Relaxed structures: amorphous Si79Sr21 oxynitride with 62% N

A learned potential made each cell by melting and quenching, and DFT then relaxed it at 0 K.

A cell of the glass, with its volume free (N36O23Si34Sr9), relaxed in r2SCAN+rVV10:
102
Lattice="11.0307 0 0 0 11.0307 0 0 0 11.0307" pbc="T T T"
O 5.694 4.756 0.049
O 3.796 10.495 0.036
O 10.718 1.408 0.189
Si 4.137 5.221 0.301
Si 8.65 5.702 0.502
O 7.346 6.758 0.453
Si 5.41 10.32 0.545
Si 5.761 7.425 0.555
Sr 8.333 1.279 0.944
Si 2.403 10.158 0.855
O 7.983 4.253 0.985
Si 1.668 4.511 1.028
N 5.918 2.436 1.095
N 3.274 4.039 1.097
O 10.915 8.309 1.193
N 4.379 6.616 1.293
N 5.929 8.885 1.343
O 1.867 0.619 1.405
Si 6.384 4.01 1.411
N 1.596 6.233 1.48
Si 0.508 1.626 1.554
O 9.755 6.132 1.639
N 0.837 3.37 1.992
Si 0.107 6.906 2.033
Si 2.96 7.226 2.046
N 5.299 0.028 2.146
N 2.644 9.019 2.111
Si 5.788 1.615 2.537
O 6.022 4.537 2.878
Si 5.867 9.592 2.894
N 10.524 1.52 2.958
Si 10.614 3.211 3.143
N 7.301 1.617 3.26
N 7.438 9.759 3.602
O 4.654 2.15 3.699
N 0.304 6.827 3.742
N 3.156 6.842 3.742
N 9.691 4.395 3.757
Si 3.009 9.585 3.811
Sr 3.559 4.289 3.883
O 6.422 7.34 3.955
N 4.634 9.003 4.013
O 3.089 0.164 4.252
Si 7.413 0.363 4.347
Si 4.794 7.321 4.323
Si 10.008 5.943 4.436
Si 7.591 8.343 4.633
Si 1.695 7.363 4.736
Sr 7.453 3.653 4.752
Si 4.322 1.067 4.902
N 8.865 7.218 4.904
N 1.829 9.047 4.882
Sr 11.029 0.098 5.013
N 5.791 0.3 5.236
N 8.642 0.613 5.446
O 4.884 6.152 5.478
N 1.474 3.666 5.794
N 10.21 5.493 6.121
N 1.673 6.561 6.237
N 7.331 9.142 6.173
N 3.675 1.796 6.318
Si 0.809 5.075 6.441
Si 8.861 6.503 6.525
Si 5.973 10.221 6.544
Si 5.811 5.559 6.731
Si 8.364 10.587 6.706
Si 2.094 2.46 6.79
N 7.487 5.616 6.787
N 5.47 3.927 6.929
O 1.116 1.2 7.111
O 4.756 9.536 7.257
Sr 2.55 10.051 7.272
Si 4.495 2.758 7.549
N 9.809 10.318 7.462
O 0.659 8.529 7.652
N 7.011 11.013 7.716
O 9.215 7.578 7.757
O 5.347 6.523 7.947
Si 1.451 7.089 8.001
Si 10.171 8.867 8.128
N 0.99 5.273 8.193
N 2.889 3.112 8.304
O 2.96 7.678 8.323
O 5.329 1.903 8.741
Sr 10.37 1.352 8.874
Sr 7.046 8.586 8.871
Si 6.696 0.909 9.098
Sr 7.252 4.24 9.076
Si 4.231 6.944 9.053
Si 2.268 4.478 9.16
O 7.97 1.909 9.384
Si 0.005 5.536 9.749
N 3.539 5.493 9.724
N 0.712 7.106 9.748
O 10.037 9.1 9.781
N 9.396 5.408 10.043
N 5.149 7.823 10.094
N 1.089 4.321 10.438
N 6.415 10.939 10.413
Si 0.271 8.476 10.642
O 1.435 9.642 10.665
Sr 3.886 1.964 10.851

A cell of the glass, with its volume free (N36O21Si33Sr9), relaxed in r2SCAN+rVV10:
99
Lattice="10.8848 0 0 0 10.8848 0 0 0 10.8848" pbc="T T T"
N 8.578 7.642 0.042
O 6.791 2.21 0.419
Si 1.606 2.818 0.374
O 10.744 6.046 0.419
Sr 3.656 7.239 0.625
Si 8.374 2.553 0.672
N 8.816 4.148 0.665
Si 7.084 7.211 0.724
N 0.488 1.512 0.842
Si 5.542 1.21 0.918
Si 3.989 3.925 1.058
O 6.183 8.49 1.126
O 1.404 7.937 1.173
N 2.271 3.987 1.426
N 4.452 2.339 1.683
Sr 1.854 10.155 1.879
N 8.818 1.571 2.03
N 6.268 0.174 2.143
O 4.64 5.058 2.129
O 7.048 6.321 2.101
O 4.029 9.176 2.067
Si 10.511 1.854 2.367
Si 5.556 9.472 2.402
N 10.754 3.447 2.817
Sr 9.294 5.303 2.75
Si 7.686 0.745 3.022
Si 1.434 3.998 2.995
Si 5.903 5.532 3.024
Si 3.72 2.001 3.217
O 6.852 4.228 3.424
N 0.259 0.72 3.579
N 3.186 0.481 3.679
O 1.602 5.393 3.768
N 2.275 2.777 3.878
N 8.52 10.383 3.923
N 5.999 9.102 4.067
O 4.75 2.731 4.254
Si 1.768 1.181 4.394
N 7.219 1.771 4.37
N 5.331 6.27 4.369
Si 6.285 3.134 4.496
Si 10.057 10.796 4.709
Si 5.961 7.622 5.029
Si 7.427 9.609 5.03
Sr 1.022 7.14 5.154
O 2.437 9.018 5.395
Sr 3.393 4.493 5.517
N 7.664 7.949 5.504
N 10.668 9.461 5.481
Sr 4.286 10.434 5.685
N 9.539 1.184 5.802
Si 7.775 1.228 5.911
O 5.936 3.822 5.935
N 1.662 0.637 6.072
Si 1.269 9.794 6.201
N 6.998 10.666 6.355
O 5.169 7.939 6.478
Si 9.551 2.634 6.622
O 10.033 6.659 6.702
Si 8.433 7.218 6.816
N 10.515 3.908 6.905
N 7.946 5.522 6.947
N 7.88 2.654 6.965
N 2.671 6.552 7.069
O 2.384 2.927 7.231
Si 6.696 4.394 7.273
Si 9.599 5.186 7.443
Si 4.331 6.888 7.508
Si 1.968 1.431 7.574
N 5.257 5.483 7.828
N 1.456 9.211 7.861
O 3.334 0.624 8.178
Si 2.321 7.754 8.288
N 8.333 7.91 8.405
N 0.553 0.877 8.755
O 6.6 3.841 8.881
Sr 2.339 4.56 8.882
N 3.939 7.853 8.893
Sr 5.962 9.217 8.924
Sr 7.027 1.388 8.97
N 9.418 5.409 9.143
Si 0.953 10.097 9.245
Si 5.597 5.056 9.499
Si 8.228 6.587 9.531
O 1.471 7.011 9.544
Si 8.982 8.94 9.798
O 8.061 10.22 9.77
Si 3.399 0.733 9.869
Si 10.737 1.826 10.057
N 0.376 3.515 10.137
N 10.686 9.043 10.095
O 9.106 1.846 10.177
N 2.751 2.215 10.238
N 6.631 6.29 10.183
O 2.289 10.333 10.243
N 4.97 0.411 10.414
N 4.337 4.667 10.482
Si 10.064 4.692 10.568
Si 0.511 7.512 10.813

A cell of the glass, with its volume free (N36O23Si34Sr9), relaxed in r2SCAN+rVV10:
102
Lattice="11.0373 0 0 0 11.0373 0 0 0 11.0373" pbc="T T T"
Si 7.763 2.829 0.111
Si 5.047 3.581 0.095
O 8.895 3.921 0.608
N 11.017 10.798 0.585
N 3.55 3.022 0.653
Si 10.089 5.133 0.82
N 5.742 7.926 0.779
Si 9.476 0.42 1.128
N 6.327 2.768 1.082
Si 0.35 2.56 1.165
Si 5.44 6.34 1.236
N 2.449 9.821 1.322
O 3.774 6.266 1.564
Sr 7.992 7.981 1.627
N 1.8 1.585 1.688
N 0.172 4.185 1.73
Si 1.245 10.855 1.85
O 9.606 6.251 1.892
N 8.847 10.229 2.029
N 10.135 1.728 2.096
Si 3.162 2.607 2.328
N 6.398 5.906 2.563
Sr 4.648 9.786 2.567
Si 6 1.791 2.77
O 1.612 6.331 2.831
Si 3.128 5.649 2.914
N 4.339 1.71 3.047
N 2.531 4.043 3.054
N 6.546 0.238 3.162
Si 0.936 4.766 3.157
Sr 8.745 4.379 3.358
N 0.629 10.648 3.406
Sr 10.69 8.127 3.487
Si 8.041 10.531 3.507
Si 10.536 0.861 3.624
O 6.661 2.761 4.004
O 4.107 6.003 4.097
Si 5.76 6.092 4.105
N 8.193 8.936 4.223
N 9.053 0.561 4.447
N 0.031 4.977 4.492
N 5.796 7.654 4.808
O 11.036 1.835 4.913
O 3.743 9.682 4.903
N 6.501 5.045 5.281
Si 7.079 3.405 5.491
Si 7.19 8.431 5.454
Sr 4.847 0.946 5.586
Si 9.489 1.755 5.606
N 8.692 3.187 5.73
Si 4.692 8.642 5.695
O 10.419 7.095 5.78
Sr 1.586 10.683 5.882
Si 0.361 5.656 5.994
N 6.125 9.576 6.265
O 1.734 6.487 6.421
O 2.83 1.332 6.581
N 3.909 4.962 6.575
Si 5.532 4.858 6.709
O 3.861 7.839 6.823
O 9.82 9.545 6.768
N 6.121 3.145 6.939
N 7.935 7.591 6.877
Si 9.61 7.906 6.919
O 9.688 1.107 7.149
O 0.161 4.621 7.21
Si 3.193 6.358 7.199
Sr 2.418 3.306 7.623
Si 9.32 10.703 7.834
Si 6.252 9.764 7.925
N 6.075 5.707 8.131
O 4.832 10.607 8.176
Si 7.089 7.048 8.326
O 10.369 7.487 8.288
N 7.741 10.577 8.483
Si 6.178 2.938 8.646
Sr 10.013 3.497 8.815
N 3.3 6.124 8.921
N 6.162 8.358 8.913
O 10.343 10.594 9.072
N 4.761 3.591 9.335
Si 4.771 5.367 9.298
N 6.056 1.446 9.392
O 7.558 3.394 9.547
O 8.21 6.746 9.512
Si 4.785 0.352 9.629
Si 9.802 7.019 9.733
O 1.395 9.273 9.906
Si 7.232 0.334 9.983
N 3.17 0.556 10.216
O 3.826 8.917 10.202
Si 10.923 9.76 10.319
N 10.611 5.724 10.386
Si 5.468 8.769 10.433
N 0.847 2.53 10.526
O 10.005 8.415 10.646
N 5.899 10.437 10.648
Si 2.689 9.952 10.716
Sr 2.026 6.801 10.833
N 8.422 1.185 10.933
N 5.403 5.274 10.945
Si 2.386 1.938 10.999

A cell of the glass, with its volume free (N36O21Si33Sr9), relaxed in r2SCAN+rVV10:
99
Lattice="10.7953 0 0 0 10.7953 0 0 0 10.7953" pbc="T T T"
N 8.12 1.269 0.11
Si 3.935 2.077 0.19
Si 8.879 2.703 0.182
N 1.762 9.222 0.295
Si 6.637 0.735 0.548
N 6.436 5.534 0.538
Sr 10.339 7.929 0.587
O 0.479 0.907 0.87
O 9.158 5.639 0.922
Si 5.661 8.853 1.226
N 7.009 9.945 1.19
Sr 2.624 4.462 1.726
Si 2.671 9.277 1.688
N 4.298 9.855 1.726
N 9.153 3.181 1.84
O 6.015 1.427 1.913
N 3.511 1.855 1.864
Si 5.787 6.039 2.006
Si 0.297 0.056 2.235
N 9.8 9.809 2.172
Si 9.504 4.82 2.34
N 5.987 7.619 2.319
Si 4.585 0.642 2.41
O 2.806 7.758 2.357
Si 8.206 10.253 2.446
N 0.325 4.929 2.779
O 1.75 10.233 2.763
N 5.005 5.011 3.014
O 0.135 1.401 3.271
Si 9.472 2.2 3.255
N 8.273 1.011 3.379
Sr 6.427 2.982 3.649
N 8.409 5.213 3.592
Si 2.407 7.323 3.891
N 7.553 9.598 3.946
N 4.83 0.418 4.091
N 2.589 5.58 4.155
Si 0.71 5.741 4.229
N 0.768 7.446 4.167
Sr 2.445 1.62 4.362
Sr 7.393 7.246 4.439
Si 4.164 4.979 4.544
Si 5.968 10.111 4.648
N 9.256 2.986 4.821
Si 8.278 0.152 4.917
O 4.24 3.433 5.044
O 3.364 8.08 4.994
Si 8.972 4.705 5.124
N 10.516 5.286 5.614
N 5.051 5.969 5.817
N 5.731 8.762 5.766
N 6.873 0.172 5.935
N 9.592 0.408 5.94
Sr 0.556 9.094 6.022
Si 4.491 7.633 6.079
Si 9.78 2.075 6.229
O 7.699 5.375 6.189
O 1.959 0.232 6.309
Sr 5.003 1.561 6.933
Si 6.179 5.306 6.999
Si 6.639 9.603 6.975
N 0.437 2.372 7.141
N 1.837 6.392 7.056
Si 0.212 5.944 7.168
O 6.235 3.696 7.311
O 9.98 7.28 7.288
Si 1.671 1.23 7.538
N 8.938 3.036 7.46
O 7.938 8.797 7.485
N 4.137 7.838 7.717
O 2.974 2.123 7.817
Si 2.53 7.367 8.164
O 5.759 10.113 8.206
Si 7.474 3.038 8.26
Si 10.39 3.415 8.335
O 6.929 1.587 8.435
Sr 2.752 4.333 8.5
N 0.121 4.948 8.522
Si 9.01 7.905 8.474
O 1.541 8.629 8.45
N 5.649 5.716 8.694
Sr 9.046 0.323 8.758
N 1.031 0.468 9.031
O 3.362 10.236 9.071
Si 4.779 7.197 9.197
O 9.818 9.019 9.298
N 8.307 6.867 9.506
O 3.198 6.661 9.606
Si 1.859 9.816 9.552
Si 4.864 10.084 9.574
N 7.664 3.946 9.84
N 10.308 2.649 9.93
Si 5.861 4.499 10.095
Si 0.862 1.622 10.307
N 5.235 8.501 10.293
N 5.126 0.76 10.427
O 2.3 2.424 10.439
N 4.555 3.569 10.426
Si 8.019 5.673 10.524

A cell of the glass, with its volume free (N36O23Si34Sr9), relaxed in r2SCAN+rVV10:
102
Lattice="10.9141 0 0 0 10.9141 0 0 0 10.9141" pbc="T T T"
O 10.338 4.374 0.099
N 3.078 5.995 0.523
N 7.477 4.189 0.551
O 8.905 0.174 0.687
O 4.401 0.117 0.791
N 2.047 2.972 0.834
Si 6.527 8.105 0.966
Sr 2.449 8.621 0.967
Si 9.229 7.141 1.116
N 5.969 6.457 1.238
Si 2.509 4.59 1.383
N 10.821 7.716 1.353
N 8.119 8.428 1.441
Si 4.329 6.119 1.751
Si 7.155 5.173 1.896
Si 8.484 10.006 1.901
O 5.557 8.96 1.957
O 10.855 1.443 2.077
Si 1.457 2.065 2.187
Sr 7.564 2.095 2.174
O 1.155 5.057 2.236
Si 4.141 0.629 2.369
N 2.402 0.675 2.352
N 3.937 4.558 2.37
N 8.645 6.005 2.395
N 5.076 1.9 2.747
O 3.894 7.347 2.82
Si 10.906 8.496 2.841
O 7.356 10.637 2.818
N 9.897 9.921 2.923
Si 4.988 3.492 3.24
N 6.499 4.29 3.179
Si 4.741 8.666 3.313
Si 10.285 0.604 3.384
N 1.519 8.888 3.407
N 3.928 10.156 3.54
Si 2.164 10.387 3.543
N 1.468 2.899 3.704
Si 0.924 4.521 3.744
Si 9.298 6.12 3.99
O 10.262 7.499 4.017
N 9.15 1.475 4.178
O 0.812 0.37 4.393
N 10.319 4.789 4.489
O 2.029 5.367 4.662
O 5.531 8.377 4.747
N 4.399 3.552 4.899
Sr 8.193 9.183 4.945
Si 1.369 1.862 5.115
O 8.314 6.503 5.217
O 4.367 6.135 5.309
Si 3.403 4.855 5.377
Sr 6.65 4.833 5.624
N 2.798 1.316 5.754
Si 9.406 1.779 5.792
Sr 1.104 7.46 5.894
N 0.1 2.462 6.054
Si 4.896 7.468 6.091
Sr 4.57 10.547 6.108
Si 3.74 2.612 6.209
Si 10.341 4.093 6.155
N 8.712 3.272 6.462
N 9.093 0.304 6.672
N 3.587 8.349 6.702
N 2.968 4.03 6.847
O 10.107 8.72 6.941
O 6.114 6.93 6.972
O 4.949 1.952 7.13
N 0.241 5.197 7.146
Si 10.207 10.204 7.58
N 6.905 9.644 7.737
Si 1.76 4.792 7.862
O 0.818 10.673 7.885
Si 7.966 0.051 8.029
Si 7.889 3.242 8.005
O 6.571 4.167 8.026
Sr 8.356 7.207 7.955
N 2.562 6.244 8.324
Si 3.194 7.836 8.315
N 7.293 1.608 8.387
Si 5.613 1.54 8.567
O 4.73 7.992 9.037
Si 5.787 9.297 9.013
N 9.275 10.448 9.044
N 5.008 10.855 9.048
N 9.004 3.909 9.08
N 1.276 3.664 9.161
N 2.249 8.824 9.323
Si 1.564 10.326 9.322
Sr 5.013 5.33 9.497
Si 10.507 3.412 9.669
N 2.465 0.855 9.807
O 4.811 2.242 9.848
N 10.787 1.796 10.129
Si 1.586 2.278 10.196
Sr 0.708 6.475 10.176
Si 4.098 0.751 10.254
Si 10.029 0.258 10.4
O 6.485 8.853 10.427
N 8.907 6.514 10.454
Si 8.738 4.816 10.59
O 0.46 10.233 10.581

A cell of the glass, with its volume free (N36O21Si33Sr9), relaxed in r2SCAN+rVV10:
99
Lattice="10.9172 0 0 0 10.9172 0 0 0 10.9172" pbc="T T T"
N 10.035 1.45 0.033
N 7.55 2.802 0.146
N 7.17 5.735 0.145
Si 5.214 9.813 0.127
Si 10.225 10.696 0.233
N 8.588 9.937 0.326
Si 6.138 1.762 0.447
Sr 0.937 3.609 0.385
N 3.603 9.41 0.419
O 4.891 3.02 0.454
Si 8.255 4.406 0.538
Si 5.434 5.81 0.587
N 4.155 6.82 0.646
Si 3.374 8.053 1.392
O 1.718 7.934 1.562
N 6.134 9.268 1.564
Si 7.527 10.244 1.684
O 1.966 1.416 1.754
O 10.784 10.411 1.798
N 6.824 0.974 1.927
Si 4.388 3.719 1.972
O 5.466 4.919 2.005
N 2.74 3.98 2.149
O 8.717 4.363 2.082
O 10.624 6.425 2.292
Sr 9.055 2.083 2.43
Si 2.717 2.416 2.791
Si 0.891 7.319 2.839
N 4.473 2.302 2.957
N 3.857 8.347 3.078
Si 5.309 9.209 3.099
N 8.497 9.883 3.059
Si 10.174 9.976 3.257
Sr 2.296 10.439 3.255
Si 5.83 1.247 3.395
O 4.811 10.765 3.444
N 0.22 8.682 3.806
O 2.029 6.683 3.855
O 6.546 2.753 4.1
Sr 9.322 5.442 4.218
O 10.521 0.333 4.277
O 2.143 1.982 4.268
N 6.366 8.664 4.333
Si 3.297 7.524 4.536
Si 7.597 9.82 4.554
N 6.95 0.467 4.738
N 9.099 2.578 4.954
Si 7.53 2.018 5.195
N 4.545 6.748 5.351
Si 10.102 1.39 5.545
Si 0.6 8.268 5.479
N 2.33 8.675 5.519
Sr 4.977 4.26 5.63
Si 6.086 7.448 5.564
O 8.696 9.258 5.626
N 7.413 6.371 5.766
Si 2.116 1.929 5.908
N 0.029 6.803 5.895
O 2.713 0.37 6.185
O 0.546 1.818 6.255
O 6.802 2.292 6.635
O 9.297 0.569 6.714
Si 2.102 9.857 6.745
N 2.833 3.114 6.782
N 0.246 9.514 6.811
Si 9.43 9.897 6.946
O 6.011 8.486 6.963
Si 8.054 5.889 7.254
Si 0.254 6.288 7.472
N 9.688 5.328 7.613
O 1.686 5.385 7.717
Sr 5.219 0.405 7.932
N 7.012 4.687 7.921
Si 7.064 3.022 8.092
Si 2.003 3.788 8.122
Si 6.972 8.422 8.274
N 8.448 9.398 8.258
N 2.444 9.568 8.354
N 8.73 2.784 8.557
N 7.53 6.907 8.622
O 0.444 3.422 8.669
N 5.598 2.627 8.821
Si 9.827 4.075 8.795
N 0.487 7.387 8.788
Si 0.825 9.027 8.761
Sr 3.208 7.042 9.169
O 7.715 0.746 9.444
Si 6.704 5.593 9.356
N 2.873 3.492 9.562
N 6.289 9.275 9.62
Si 4.545 3.578 9.692
Si 7.833 10.094 9.715
N 5.09 5.226 9.807
Si 8.696 1.959 10.049
N 0.215 9.891 10.031
Sr 2.48 0.479 10.425
N 9.616 4.613 10.41
N 5.223 0.542 10.658
Sr 9.761 7.206 10.809
